Relaxed structures from a DFT study of a free-standing (011) film of 8 cation layers cut from monoclinic (P21/c) Hf0.5Zr0.5O2; Hf and Zr in alternate planes, with 1 × (O replaced by NH) on each face per 38 Å² cell

They can include metastable forms, forms that only their symmetry keeps from distorting, and reference structures, such as a clean host or a free molecule. Many lattices were held, and may come from another functional. Learned potentials proposed many of the starting structures, and made any amorphous part.

A film (2 H, 8 Hf, 2 N, 30 O and 8 Zr atoms), relaxed in r2SCAN+rVV10:
50
Lattice="5.1073 0 0 0.8419 7.3607 0 0 0 29" pbc="T T F"
H 5.218 2.761 7.011
N 0.883 2.709 7.674
O 3.472 0.079 7.796
O 1.658 6.3 8.076
Zr 2.133 4.307 8.317
Hf 1.783 0.837 8.394
O 4.083 4.717 8.723
O 2.888 2.47 9.158
Zr 5.051 6.494 9.403
O 0.186 1.026 9.859
Hf 4.669 3.018 9.905
O 1.122 4.555 10.027
O 3.305 7.261 10.173
O 3.546 3.786 11.445
O 5.736 6.471 11.629
Zr 1.334 0.622 11.739
O 0.708 2.686 11.76
Hf 1.768 4.636 12.072
O 3.132 1.192 12.579
O 2.902 6.195 12.733
Zr 4.241 2.789 13.267
O 5.306 4.734 13.545
Hf 4.685 6.774 13.539
O 0.292 0.919 13.681
O 2.463 3.646 13.815
O 2.696 0.09 15.126
O 4.894 2.823 15.319
Zr 1.345 4.335 15.431
O 5.826 6.394 15.418
Hf 0.937 0.96 15.712
O 3.151 4.879 16.227
O 2.076 2.526 16.389
Zr 4.248 6.476 16.891
O 4.476 1.091 17.207
Hf 3.849 3.128 17.244
O 5.403 4.624 17.37
O 2.453 7.308 17.492
O 2.711 3.856 18.789
O 4.912 6.538 18.945
Zr 0.519 0.748 19.073
O 4.998 2.752 19.111
Hf 0.97 4.624 19.535
O 2.324 1.25 19.782
O 1.963 6.351 20.228
Zr 3.405 2.935 20.619
Hf 3.895 6.8 20.621
O 4.399 4.837 20.893
O 1.696 3.641 21.155
N 4.292 0.997 21.309
H 5.051 0.955 21.989
